Relaxed crystal structures

Mg2HgTe2Se (Cmc21), relaxed in r2SCAN+rVV10:
{"group": "Cmc2_1", "cell": {"a": 13.367, "b": 7.723, "c": 7.32}, "sites": [["Hg", "4a", 0, 0.1675, 0], ["Mg", "8b", 0.1567, 0.3207, 0.4732], ["Te", "8b", 0.1681, 0.3376, 0.8528], ["Se", "4a", 0, 0.1619, 0.3669]]}
